Relaxed structures from a DFT study of H at the coincidence interface of Ir(111) with β-Si3N4(0001)

They can include metastable forms and reference structures, such as a clean host or a free molecule. Learned potentials proposed many of the starting structures, and made any amorphous part.

A periodic cell (HIr125N96Si72), relaxed in r2SCAN with the first 67 atoms held:
294
Lattice="13.5935 0 0 -6.7967 11.7723 0 -0.6622 -0.2067 22.9038" pbc="T T T"
Ir -0.175 1.789 1.442
Ir 5.171 1.795 1.435
Ir 10.735 1.868 1.389
Ir 0.954 4.197 1.37
Ir -2.969 6.338 1.383
Ir -3.002 11.196 1.44
Ir -0.253 11.193 1.434
Ir 9.219 4.051 1.47
Ir 7.773 6.46 1.53
Ir -0.32 6.565 1.455
Ir 2.485 6.605 1.521
Ir 5.256 11.116 1.526
Ir -1.621 4.132 1.635
Ir 3.691 4.161 1.587
Ir 6.486 4.155 1.584
Ir -4.312 8.729 1.578
Ir 1.13 8.877 1.57
Ir 3.842 8.855 1.643
Ir -5.702 11.151 1.582
Ir 2.544 11.29 1.57
Ir 2.469 1.737 1.694
Ir 7.839 1.787 1.68
Ir 5.148 6.513 1.658
Ir 6.515 8.815 1.656
Ir -1.596 8.893 1.679
Si 2.797 -0.15 20.997
N 4.523 0.003 20.964
N 11.264 1.145 21
N 2.027 1.412 20.97
N 6.979 1.462 20.963
Si 5.244 1.575 20.997
N 0.154 5.288 21.009
N 8.917 5.367 21.014
N -2.249 8.92 20.965
N 1.953 9.21 21.017
N 6.962 9.413 21.047
Si -1.275 10.36 20.984
Si -1.239 2.528 21.108
Si 9.57 3.732 21.108
N 4.636 4.958 21.062
Si -1.589 5.54 21.111
Si 5.614 6.447 21.135
Si 2.742 7.613 21.112
Si 5.185 9.518 21.121
N -2.284 3.933 21.216
N 4.514 7.858 21.194
N 8.872 -0.081 22.366
Si 10.645 0.282 22.378
Si 7.887 1.444 22.43
Si 1.595 2.211 22.436
N 4.719 2.359 22.413
N 2.426 3.825 22.381
Si 4.23 4.003 22.446
Si 1.222 5.179 22.379
Si 8.481 6.345 22.387
N 6.786 6.453 22.375
N 2.162 6.594 22.355
N -4.546 8.063 22.375
Si -2.733 8.147 22.429
Si -5.604 9.538 22.435
Si 1.342 10.043 22.408
N -0.333 10.408 22.403
N 4.593 10.528 22.363
N -4.419 10.777 22.409
N -0.151 2.511 22.5
N 9.013 2.805 22.5
N -2.12 6.487 22.5
Ir 11.982 1.027 3.636
Ir 1.073 5.693 3.633
Ir 9.275 5.687 3.648
Ir 3.863 0.971 3.742
Ir 6.497 0.972 3.744
Ir 5.147 3.345 3.749
Ir -4.331 10.392 3.744
Ir 1.106 10.445 3.739
Ir -1.622 10.466 3.74
Ir 1.072 0.991 3.8
Ir 9.278 1.036 3.809
Ir -0.261 3.345 3.79
Ir 2.429 3.342 3.83
Ir 7.903 3.368 3.789
Ir 10.621 3.365 3.812
Ir -1.615 5.7 3.784
Ir 3.774 5.711 3.783
Ir 6.529 5.686 3.789
Ir -2.968 8.033 3.809
Ir -0.25 8.048 3.775
Ir 7.907 8.028 3.769
Ir 2.437 8.075 3.769
Ir 5.171 8.063 3.826
Ir 6.552 10.422 3.805
Ir 3.842 10.455 3.765
Ir 7.905 0.227 5.938
Ir -2.997 9.632 5.945
Ir -0.278 0.208 6.018
Ir 2.438 0.212 5.977
Ir 5.168 0.218 5.991
Ir 10.633 0.207 5.987
Ir -1.625 2.546 5.979
Ir 1.081 2.556 6.01
Ir 3.812 2.557 5.98
Ir 6.546 2.567 5.973
Ir 9.264 2.589 6.008
Ir -2.991 4.937 5.985
Ir -0.244 4.911 5.958
Ir 2.45 4.932 5.968
Ir 5.153 4.903 5.972
Ir 7.886 4.94 5.99
Ir -4.36 7.267 5.955
Ir -1.607 7.26 5.963
Ir 1.125 7.277 5.977
Ir 3.8 7.281 6.009
Ir 6.528 7.268 6.017
Ir -5.695 9.627 5.984
Ir -0.263 9.631 5.957
Ir 2.466 9.646 5.953
Ir 5.183 9.633 6.027
Ir -0.248 6.489 8.143
Ir -1.624 8.824 8.132
Ir 1.099 8.845 8.137
Ir -2.978 11.174 8.133
Ir -0.193 11.248 8.145
Ir 2.476 11.201 8.149
Ir 2.472 1.754 8.232
Ir 5.189 1.785 8.178
Ir 7.914 1.796 8.189
Ir 10.647 1.798 8.22
Ir 1.094 4.148 8.196
Ir 3.798 4.137 8.179
Ir 6.539 4.133 8.184
Ir -1.607 4.156 8.162
Ir 9.263 4.163 8.226
Ir -3.042 6.541 8.197
Ir 5.154 6.464 8.185
Ir -4.346 8.829 8.23
Ir 3.79 8.835 8.192
Ir 6.518 8.844 8.23
Ir -5.713 11.218 8.224
Ir -0.273 1.763 8.259
Ir 2.415 6.488 8.343
Ir 7.906 6.523 8.262
Ir 5.171 11.169 8.327
Ir -1.671 5.826 10.247
Ir -1.49 10.416 10.18
Ir 9.294 1.001 10.327
Ir 2.454 3.336 10.332
Ir -0.268 8.036 10.321
Ir 5.079 7.991 10.333
Ir 1.169 10.389 10.348
Ir -4.34 10.456 10.345
Ir 3.924 0.913 10.395
Ir 6.714 0.978 10.442
Ir -0.235 3.269 10.422
Ir 5.214 3.284 10.409
Ir 7.945 3.361 10.42
Ir 10.681 3.424 10.417
Ir 6.531 5.686 10.388
Ir 11.9 0.94 10.486
Ir 1.169 1.053 10.5
Ir 3.813 5.552 10.476
Ir 9.213 5.81 10.507
Ir 7.845 8.11 10.494
Ir 6.579 10.422 10.504
Ir 0.975 5.617 10.566
Ir -2.927 8.212 10.621
Ir 2.341 8.002 10.652
Ir 3.794 10.356 10.671
H -0.154 8.007 11.896
N 2.174 9.662 11.964
Si 5.173 1.835 12.414
N 7.009 9.311 12.364
Si 5.245 9.521 12.447
Si -1.458 10.395 12.449
N 4.317 0.208 12.491
N 11.572 1.091 12.511
N 1.693 1.238 12.499
N 6.806 1.336 12.505
Si -1.18 2.577 12.502
Si 9.373 3.76 12.456
N -2.402 3.868 12.507
N 0.148 5.375 12.517
N 8.987 5.416 12.529
Si -1.574 5.52 12.499
Si 5.786 6.304 12.473
Si 3.227 6.899 12.507
N 4.783 7.818 12.471
N -2.442 8.968 12.52
Si -4.211 11.55 12.457
N 4.255 5.401 12.648
Si 1.539 10.22 13.639
N 9.068 0.047 13.684
N -0.256 10.322 13.744
Si 10.855 0.212 13.784
Si 7.951 1.419 13.777
Si 1.462 2.296 13.822
N 2.204 3.908 13.771
Si -5.594 9.287 13.82
N 4.713 2.638 13.881
N 8.944 2.872 13.879
Si 3.913 4.186 13.888
Si 1.154 5.328 13.868
Si 8.378 6.244 13.882
N -2.09 6.425 13.9
N 2.229 6.745 13.902
N -4.589 7.858 13.85
Si -2.844 8.026 13.859
N 4.753 10.357 13.883
N -4.588 10.693 13.914
N -0.24 2.613 13.953
N 6.628 6.313 13.955
N 1.999 9.314 15.138
N 4.514 0.016 15.211
N 4.504 7.85 15.25
Si -1.236 10.329 15.238
N 11.316 1.051 15.276
N 2.001 1.447 15.278
N 6.989 1.445 15.265
Si 5.229 1.659 15.264
Si -1.265 2.509 15.332
Si 9.517 3.739 15.305
N -2.315 3.932 15.295
N 4.482 5.002 15.336
N 0.181 5.39 15.323
N 8.83 5.362 15.331
Si -1.587 5.555 15.327
Si 5.553 6.409 15.335
Si 2.725 7.69 15.263
N -2.276 8.89 15.291
N 6.99 9.285 15.278
Si 5.236 9.472 15.303
Si -4.061 11.601 15.29
Si 1.529 10.159 16.636
N 9.041 0.006 16.669
Si 10.806 0.191 16.703
Si 7.992 1.439 16.694
Si 1.515 2.32 16.714
N 4.747 2.511 16.718
N 9.024 2.884 16.747
N 2.236 3.947 16.728
Si 1.194 5.39 16.733
Si 8.32 6.233 16.745
N 2.213 6.851 16.721
N -4.556 7.857 16.738
Si -2.79 8.043 16.725
Si -5.603 9.289 16.718
N -0.238 10.317 16.671
N 4.739 10.341 16.736
N -4.572 10.74 16.723
N -0.256 2.485 16.761
Si 4.002 4.126 16.754
N -2.062 6.423 16.764
N 6.547 6.406 16.767
N 4.514 0.007 18.115
N 11.318 1.044 18.15
N 2.005 1.448 18.148
N 7.007 1.457 18.139
Si 5.234 1.63 18.143
N 2.011 9.295 18.107
Si -1.234 10.343 18.121
Si -4.053 11.595 18.148
Si -1.247 2.493 18.198
Si 9.539 3.744 18.19
N -2.288 3.93 18.217
N 4.525 4.98 18.192
N 0.202 5.396 18.172
N 8.799 5.357 18.178
Si -1.567 5.553 18.199
Si 5.556 6.429 18.209
Si 2.743 7.676 18.169
N 4.508 7.859 18.196
N -2.267 8.894 18.151
N 6.994 9.315 18.166
Si 5.224 9.481 18.186
N 9.049 0 19.613
Si 10.813 0.195 19.586
Si 8.011 1.447 19.57
Si 1.518 2.32 19.583
N -0.254 2.482 19.639
N 4.746 2.496 19.582
N 9.039 2.896 19.636
N 2.252 3.944 19.645
Si 4.034 4.119 19.626
Si 1.2 5.38 19.598
Si 8.319 6.23 19.606
N -2.05 6.415 19.641
N 6.559 6.431 19.635
N 2.247 6.809 19.606
N -4.561 7.859 19.639
Si -2.787 8.033 19.581
Si -5.607 9.312 19.607
Si 1.522 10.142 19.565
N -0.237 10.332 19.555
N 4.725 10.345 19.618
N -4.555 10.737 19.581

A periodic cell (HIr125N96Si72), relaxed in r2SCAN with the first 67 atoms held:
294
Lattice="13.5935 0 0 -6.7967 11.7723 0 -0.6622 -0.2067 22.9038" pbc="T T T"
Ir -0.175 1.789 1.442
Ir 5.171 1.795 1.435
Ir 10.735 1.868 1.389
Ir 0.954 4.197 1.37
Ir -2.969 6.338 1.383
Ir -3.002 11.196 1.44
Ir -0.253 11.193 1.434
Ir 9.219 4.051 1.47
Ir 7.773 6.46 1.53
Ir -0.32 6.565 1.455
Ir 2.485 6.605 1.521
Ir 5.256 11.116 1.526
Ir -1.621 4.132 1.635
Ir 3.691 4.161 1.587
Ir 6.486 4.155 1.584
Ir -4.312 8.729 1.578
Ir 1.13 8.877 1.57
Ir 3.842 8.855 1.643
Ir -5.702 11.151 1.582
Ir 2.544 11.29 1.57
Ir 2.469 1.737 1.694
Ir 7.839 1.787 1.68
Ir 5.148 6.513 1.658
Ir 6.515 8.815 1.656
Ir -1.596 8.893 1.679
Si 2.797 -0.15 20.997
N 4.523 0.003 20.964
N 11.264 1.145 21
N 2.027 1.412 20.97
N 6.979 1.462 20.963
Si 5.244 1.575 20.997
N 0.154 5.288 21.009
N 8.917 5.367 21.014
N -2.249 8.92 20.965
N 1.953 9.21 21.017
N 6.962 9.413 21.047
Si -1.275 10.36 20.984
Si -1.239 2.528 21.108
Si 9.57 3.732 21.108
N 4.636 4.958 21.062
Si -1.589 5.54 21.111
Si 5.614 6.447 21.135
Si 2.742 7.613 21.112
Si 5.185 9.518 21.121
N -2.284 3.933 21.216
N 4.514 7.858 21.194
N 8.872 -0.081 22.366
Si 10.645 0.282 22.378
Si 7.887 1.444 22.43
Si 1.595 2.211 22.436
N 4.719 2.359 22.413
N 2.426 3.825 22.381
Si 4.23 4.003 22.446
Si 1.222 5.179 22.379
Si 8.481 6.345 22.387
N 6.786 6.453 22.375
N 2.162 6.594 22.355
N -4.546 8.063 22.375
Si -2.733 8.147 22.429
Si -5.604 9.538 22.435
Si 1.342 10.043 22.408
N -0.333 10.408 22.403
N 4.593 10.528 22.363
N -4.419 10.777 22.409
N -0.151 2.511 22.5
N 9.013 2.805 22.5
N -2.12 6.487 22.5
Ir 11.98 1.029 3.637
Ir 1.071 5.694 3.635
Ir 9.274 5.688 3.648
Ir 3.863 0.972 3.74
Ir 6.496 0.973 3.743
Ir 5.145 3.346 3.748
Ir -4.332 10.394 3.743
Ir 1.107 10.446 3.738
Ir -1.628 10.465 3.742
Ir 1.071 0.992 3.799
Ir 9.277 1.037 3.808
Ir -0.261 3.346 3.789
Ir 2.426 3.343 3.83
Ir 7.902 3.37 3.788
Ir 10.62 3.367 3.811
Ir -1.616 5.699 3.786
Ir 3.774 5.712 3.783
Ir 6.527 5.687 3.788
Ir -2.971 8.034 3.81
Ir -0.252 8.047 3.772
Ir 7.905 8.03 3.769
Ir 2.436 8.076 3.77
Ir 5.17 8.063 3.825
Ir 6.552 10.423 3.803
Ir 3.841 10.455 3.766
Ir 7.904 0.229 5.937
Ir -0.263 9.638 5.946
Ir -0.282 0.209 6.011
Ir 2.436 0.213 5.974
Ir 5.166 0.22 5.99
Ir 10.63 0.208 5.985
Ir -1.628 2.548 5.976
Ir 1.079 2.559 6.008
Ir 3.809 2.558 5.979
Ir 6.543 2.567 5.971
Ir 9.261 2.59 6.005
Ir -2.994 4.939 5.986
Ir -0.247 4.92 5.97
Ir 2.449 4.933 5.969
Ir 5.15 4.904 5.971
Ir 7.882 4.94 5.989
Ir -4.365 7.267 5.956
Ir -1.614 7.262 5.962
Ir 1.122 7.279 5.975
Ir 3.797 7.283 6.008
Ir 6.526 7.267 6.019
Ir -5.698 9.627 5.982
Ir -2.994 9.626 5.961
Ir 2.453 9.64 5.966
Ir 5.177 9.637 6.018
Ir -0.25 6.493 8.139
Ir -1.625 8.828 8.12
Ir 1.091 8.843 8.142
Ir -2.983 11.182 8.132
Ir 2.474 11.205 8.148
Ir -0.194 11.253 8.143
Ir 2.469 1.756 8.231
Ir 5.188 1.788 8.178
Ir 7.911 1.799 8.189
Ir 10.643 1.799 8.221
Ir 1.091 4.149 8.198
Ir 3.795 4.138 8.179
Ir 6.534 4.134 8.183
Ir -1.611 4.151 8.157
Ir 9.259 4.162 8.219
Ir -3.05 6.537 8.198
Ir 5.15 6.466 8.182
Ir -4.355 8.832 8.23
Ir 3.789 8.838 8.191
Ir 6.508 8.849 8.216
Ir -5.717 11.22 8.217
Ir -0.275 1.762 8.254
Ir 2.418 6.489 8.342
Ir 7.898 6.526 8.264
Ir 5.168 11.173 8.323
Ir -1.665 5.824 10.249
Ir -1.487 10.422 10.176
Ir 9.289 0.995 10.326
Ir 2.448 3.341 10.332
Ir -0.288 8.034 10.291
Ir 5.07 7.989 10.332
Ir -4.343 10.469 10.341
Ir 3.923 0.914 10.397
Ir 6.711 0.98 10.443
Ir -0.241 3.27 10.413
Ir 5.208 3.284 10.411
Ir 7.943 3.363 10.414
Ir 10.675 3.43 10.423
Ir 6.515 5.679 10.384
Ir 1.161 10.39 10.356
Ir 11.893 0.942 10.484
Ir 1.166 1.056 10.5
Ir 3.805 5.555 10.479
Ir 9.199 5.767 10.522
Ir 7.784 8.128 10.549
Ir 6.571 10.439 10.492
Ir 0.968 5.627 10.567
Ir -2.896 8.234 10.592
Ir 2.311 8 10.664
Ir 3.788 10.353 10.666
H -4.345 7.51 11.38
N 2.166 9.656 11.967
Si 5.177 1.834 12.415
N 7.017 9.296 12.357
Si 5.246 9.519 12.438
Si -1.426 10.397 12.446
N 4.327 0.203 12.494
N 11.582 1.09 12.511
N 1.696 1.233 12.501
N 6.813 1.339 12.507
Si -1.167 2.574 12.498
Si 9.39 3.734 12.468
N -2.389 3.863 12.511
N 0.158 5.419 12.52
N 8.977 5.376 12.545
Si -1.564 5.518 12.499
Si 5.79 6.305 12.474
Si 3.228 6.897 12.508
N 4.782 7.818 12.471
N -2.323 8.914 12.511
Si -4.201 11.548 12.455
N 4.259 5.401 12.65
Si 1.551 10.217 13.645
N 9.08 0.042 13.685
Si 10.865 0.211 13.782
Si 7.957 1.409 13.782
Si 1.469 2.295 13.822
N 2.207 3.909 13.769
N -4.563 7.851 13.834
Si -5.58 9.278 13.819
N -0.237 10.334 13.752
N 4.716 2.636 13.882
N 8.959 2.853 13.889
Si 3.917 4.186 13.888
Si 1.161 5.334 13.873
Si 8.388 6.233 13.888
N -2.09 6.407 13.905
N 2.241 6.743 13.91
Si -2.809 8.016 13.859
N 4.766 10.355 13.878
N -4.57 10.682 13.91
N -0.232 2.616 13.953
N 6.637 6.32 13.956
N 2.009 9.312 15.143
N 4.521 0.014 15.212
Si -1.225 10.331 15.239
N 11.326 1.047 15.275
N 2.007 1.443 15.277
N 6.994 1.441 15.268
Si 5.234 1.658 15.265
Si -1.257 2.505 15.332
Si 9.524 3.731 15.311
N -2.309 3.924 15.3
N 4.49 5.001 15.336
N 0.186 5.388 15.326
N 8.835 5.355 15.336
Si -1.582 5.546 15.331
Si 5.56 6.408 15.335
Si 2.735 7.689 15.269
N 4.513 7.849 15.252
N -2.261 8.887 15.29
N 7.002 9.28 15.273
Si 5.246 9.47 15.299
Si -4.053 11.597 15.288
Si 1.536 10.158 16.639
N 9.048 0.004 16.669
Si 10.813 0.189 16.702
Si 7.996 1.436 16.696
Si 1.521 2.317 16.714
N 4.751 2.509 16.718
N 2.242 3.944 16.727
Si 1.2 5.388 16.735
Si 8.325 6.23 16.748
N 2.219 6.849 16.724
N -4.549 7.854 16.733
Si -2.782 8.041 16.724
Si -5.596 9.286 16.718
N -0.231 10.317 16.674
N 4.748 10.339 16.732
N -4.566 10.738 16.721
N -0.25 2.483 16.761
N 9.028 2.88 16.752
Si 4.007 4.125 16.754
N -2.058 6.419 16.765
N 6.553 6.404 16.769
N 4.517 0.005 18.115
N 11.323 1.042 18.149
N 2.008 1.446 18.148
N 7.01 1.455 18.14
Si 5.237 1.629 18.144
N -2.264 8.892 18.15
N 2.015 9.294 18.109
Si -1.23 10.342 18.121
Si -4.049 11.594 18.148
Si -1.243 2.491 18.197
Si 9.543 3.743 18.193
N -2.285 3.928 18.218
N 4.529 4.979 18.192
N 0.206 5.395 18.172
N 8.802 5.356 18.18
Si -1.563 5.551 18.201
Si 5.559 6.428 18.209
Si 2.747 7.675 18.172
N 4.512 7.858 18.197
N 6.998 9.313 18.164
Si 5.228 9.48 18.185
N 9.051 0 19.613
Si 10.816 0.194 19.585
Si 8.012 1.446 19.572
Si 1.52 2.319 19.583
N -0.252 2.481 19.639
N 4.747 2.496 19.581
N 9.04 2.895 19.637
N 2.254 3.943 19.645
Si 4.036 4.118 19.626
Si 1.202 5.379 19.599
Si 8.32 6.23 19.607
N -2.048 6.415 19.641
N 6.561 6.431 19.636
N 2.249 6.808 19.608
N -4.559 7.859 19.638
Si -2.785 8.033 19.58
Si -5.606 9.312 19.607
Si 1.523 10.142 19.566
N -0.236 10.331 19.556
N 4.728 10.345 19.616
N -4.554 10.737 19.581

A periodic cell (HIr125N96Si72), relaxed in r2SCAN with the first 67 atoms held:
294
Lattice="13.5935 0 0 -6.7967 11.7723 0 -0.6622 -0.2067 22.9038" pbc="T T T"
Ir -0.175 1.789 1.442
Ir 5.171 1.795 1.435
Ir 10.735 1.868 1.389
Ir 0.954 4.197 1.37
Ir -2.969 6.338 1.383
Ir -3.002 11.196 1.44
Ir -0.253 11.193 1.434
Ir 9.219 4.051 1.47
Ir 7.773 6.46 1.53
Ir -0.32 6.565 1.455
Ir 2.485 6.605 1.521
Ir 5.256 11.116 1.526
Ir -1.621 4.132 1.635
Ir 3.691 4.161 1.587
Ir 6.486 4.155 1.584
Ir -4.312 8.729 1.578
Ir 1.13 8.877 1.57
Ir 3.842 8.855 1.643
Ir -5.702 11.151 1.582
Ir 2.544 11.29 1.57
Ir 2.469 1.737 1.694
Ir 7.839 1.787 1.68
Ir 5.148 6.513 1.658
Ir 6.515 8.815 1.656
Ir -1.596 8.893 1.679
Si 2.797 -0.15 20.997
N 4.523 0.003 20.964
N 11.264 1.145 21
N 2.027 1.412 20.97
N 6.979 1.462 20.963
Si 5.244 1.575 20.997
N 0.154 5.288 21.009
N 8.917 5.367 21.014
N -2.249 8.92 20.965
N 1.953 9.21 21.017
N 6.962 9.413 21.047
Si -1.275 10.36 20.984
Si -1.239 2.528 21.108
Si 9.57 3.732 21.108
N 4.636 4.958 21.062
Si -1.589 5.54 21.111
Si 5.614 6.447 21.135
Si 2.742 7.613 21.112
Si 5.185 9.518 21.121
N -2.284 3.933 21.216
N 4.514 7.858 21.194
N 8.872 -0.081 22.366
Si 10.645 0.282 22.378
Si 7.887 1.444 22.43
Si 1.595 2.211 22.436
N 4.719 2.359 22.413
N 2.426 3.825 22.381
Si 4.23 4.003 22.446
Si 1.222 5.179 22.379
Si 8.481 6.345 22.387
N 6.786 6.453 22.375
N 2.162 6.594 22.355
N -4.546 8.063 22.375
Si -2.733 8.147 22.429
Si -5.604 9.538 22.435
Si 1.342 10.043 22.408
N -0.333 10.408 22.403
N 4.593 10.528 22.363
N -4.419 10.777 22.409
N -0.151 2.511 22.5
N 9.013 2.805 22.5
N -2.12 6.487 22.5
Ir 11.98 1.027 3.638
Ir 1.071 5.693 3.634
Ir 9.273 5.687 3.647
Ir 3.862 0.972 3.74
Ir 6.494 0.971 3.743
Ir 5.145 3.346 3.748
Ir -4.333 10.393 3.743
Ir 1.106 10.445 3.739
Ir -1.629 10.463 3.742
Ir 1.071 0.991 3.799
Ir 9.278 1.035 3.807
Ir -0.262 3.345 3.789
Ir 2.426 3.342 3.83
Ir 7.901 3.37 3.789
Ir 10.619 3.366 3.811
Ir -1.617 5.697 3.786
Ir 3.773 5.711 3.783
Ir 6.526 5.687 3.789
Ir -2.972 8.033 3.809
Ir -0.251 8.046 3.771
Ir 7.905 8.029 3.77
Ir 2.435 8.075 3.771
Ir 5.168 8.063 3.825
Ir 6.551 10.421 3.804
Ir 3.84 10.454 3.766
Ir 7.903 0.229 5.937
Ir -0.264 9.635 5.947
Ir -0.283 0.208 6.01
Ir 2.435 0.212 5.975
Ir 5.167 0.221 5.987
Ir 10.629 0.206 5.986
Ir -1.628 2.548 5.977
Ir 1.078 2.557 6.008
Ir 3.808 2.557 5.979
Ir 6.543 2.567 5.971
Ir 9.26 2.589 6.006
Ir -2.995 4.936 5.985
Ir -0.248 4.918 5.971
Ir 2.448 4.932 5.968
Ir 5.15 4.903 5.972
Ir 7.882 4.938 5.99
Ir -4.365 7.265 5.955
Ir -1.611 7.259 5.959
Ir 1.121 7.277 5.975
Ir 3.797 7.281 6.009
Ir 6.524 7.267 6.019
Ir -5.698 9.626 5.983
Ir -2.995 9.625 5.962
Ir 2.453 9.64 5.966
Ir 5.179 9.633 6.024
Ir -0.25 6.491 8.137
Ir -1.624 8.829 8.118
Ir 1.092 8.842 8.141
Ir -2.98 11.181 8.128
Ir 2.472 11.205 8.149
Ir -0.196 11.252 8.143
Ir 2.469 1.753 8.23
Ir 5.188 1.787 8.177
Ir 7.91 1.798 8.187
Ir 10.642 1.799 8.221
Ir -1.611 4.15 8.159
Ir 1.091 4.147 8.199
Ir 3.794 4.137 8.18
Ir 6.532 4.135 8.187
Ir 9.258 4.165 8.225
Ir -3.054 6.541 8.2
Ir 5.147 6.464 8.182
Ir -4.353 8.834 8.21
Ir 3.785 8.837 8.191
Ir 6.51 8.848 8.228
Ir -5.72 11.217 8.222
Ir -0.276 1.759 8.253
Ir 2.417 6.486 8.343
Ir 7.899 6.53 8.266
Ir 5.165 11.172 8.323
Ir -1.672 5.824 10.25
Ir -1.492 10.417 10.174
Ir 9.287 0.997 10.326
Ir 2.447 3.337 10.334
Ir -0.285 8.032 10.288
Ir 5.06 7.988 10.332
Ir 3.922 0.906 10.394
Ir 6.71 0.979 10.441
Ir -0.238 3.263 10.413
Ir 5.203 3.279 10.409
Ir 7.941 3.358 10.421
Ir 10.677 3.427 10.421
Ir 6.524 5.682 10.387
Ir 1.157 10.386 10.357
Ir -4.341 10.469 10.356
Ir 11.891 0.94 10.486
Ir 1.165 1.052 10.496
Ir 3.802 5.551 10.48
Ir 9.204 5.794 10.495
Ir 6.56 10.432 10.499
Ir 0.969 5.619 10.571
Ir 7.761 8.078 10.571
Ir -2.88 8.171 10.597
Ir 2.306 7.997 10.665
Ir 3.785 10.352 10.67
H -4.383 8.918 11.313
N 2.165 9.659 11.968
Si 5.176 1.835 12.414
N 6.993 9.299 12.366
Si 5.228 9.52 12.445
Si -1.414 10.39 12.444
N 4.331 0.2 12.494
N 11.583 1.092 12.512
N 1.699 1.242 12.5
N 6.812 1.343 12.504
Si -1.172 2.578 12.499
Si 9.379 3.76 12.456
N -2.395 3.868 12.508
N 0.153 5.421 12.523
N 8.991 5.415 12.524
Si -1.57 5.52 12.502
Si 5.788 6.308 12.474
Si 3.222 6.893 12.508
N 4.772 7.817 12.47
N -2.264 8.882 12.51
Si -4.199 11.561 12.459
N 4.258 5.4 12.65
Si 1.553 10.225 13.648
N 9.079 0.051 13.684
Si 10.862 0.216 13.784
Si 7.956 1.421 13.777
Si 1.466 2.3 13.822
N 2.205 3.912 13.771
N -4.559 7.872 13.827
Si -5.588 9.287 13.823
N -0.233 10.345 13.756
N 4.713 2.637 13.881
N 8.949 2.874 13.879
Si 3.915 4.187 13.888
Si 1.157 5.336 13.875
Si 8.393 6.252 13.874
N -2.095 6.404 13.911
N 2.238 6.744 13.912
Si -2.802 8.015 13.857
N 4.755 10.358 13.885
N -4.572 10.688 13.909
N -0.235 2.62 13.954
N 6.64 6.328 13.952
N 2.01 9.316 15.143
N 4.52 0.017 15.212
Si -1.224 10.336 15.24
N 11.325 1.05 15.277
N 2.005 1.446 15.277
N 6.994 1.448 15.265
Si 5.234 1.661 15.264
Si -1.259 2.508 15.333
Si 9.52 3.741 15.305
N -2.311 3.926 15.301
N 4.491 5.003 15.335
N 0.184 5.389 15.329
N 8.836 5.368 15.326
Si -1.584 5.546 15.334
Si 5.561 6.411 15.333
Si 2.734 7.691 15.269
N 4.512 7.851 15.252
N -2.259 8.89 15.29
N 6.998 9.287 15.277
Si 5.241 9.473 15.303
Si -4.053 11.601 15.289
Si 1.535 10.161 16.64
N 9.047 0.008 16.669
Si 10.812 0.192 16.703
Si 7.996 1.441 16.694
Si 1.52 2.32 16.714
N 4.751 2.512 16.718
N 9.025 2.887 16.747
N 2.242 3.947 16.727
Si 1.2 5.39 16.736
Si 8.325 6.234 16.743
N 2.219 6.852 16.724
N -4.549 7.858 16.731
Si -2.782 8.044 16.723
Si -5.596 9.29 16.719
N -0.231 10.321 16.674
N 4.746 10.342 16.735
N -4.566 10.741 16.721
N -0.25 2.486 16.762
Si 4.008 4.127 16.754
N -2.059 6.422 16.767
N 6.553 6.407 16.767
N 4.517 0.007 18.116
N 2.008 1.448 18.148
N 7.01 1.458 18.138
Si 5.237 1.631 18.144
N -2.264 8.894 18.15
N 2.015 9.296 18.11
Si -1.23 10.344 18.122
Si -4.049 11.596 18.148
N 11.322 1.045 18.15
Si -1.243 2.493 18.198
Si 9.542 3.746 18.19
N -2.285 3.93 18.218
N 4.529 4.98 18.192
N 0.206 5.396 18.173
N 8.802 5.359 18.177
Si -1.563 5.553 18.202
Si 5.56 6.43 18.209
Si 2.747 7.677 18.172
N 4.512 7.859 18.197
N 6.998 9.316 18.165
Si 5.227 9.481 18.187
N 9.051 0.001 19.613
Si 10.815 0.195 19.586
Si 8.012 1.447 19.571
Si 1.52 2.32 19.583
N -0.252 2.482 19.639
N 4.747 2.496 19.581
N 9.04 2.897 19.635
N 2.254 3.944 19.645
Si 4.036 4.119 19.625
Si 1.202 5.38 19.599
Si 8.32 6.231 19.605
N -2.048 6.416 19.642
N 6.561 6.431 19.636
N 2.249 6.809 19.607
N -4.559 7.86 19.637
Si -2.785 8.034 19.58
Si -5.606 9.312 19.607
Si 1.523 10.143 19.567
N -0.236 10.332 19.557
N 4.727 10.346 19.617
N -4.554 10.737 19.58
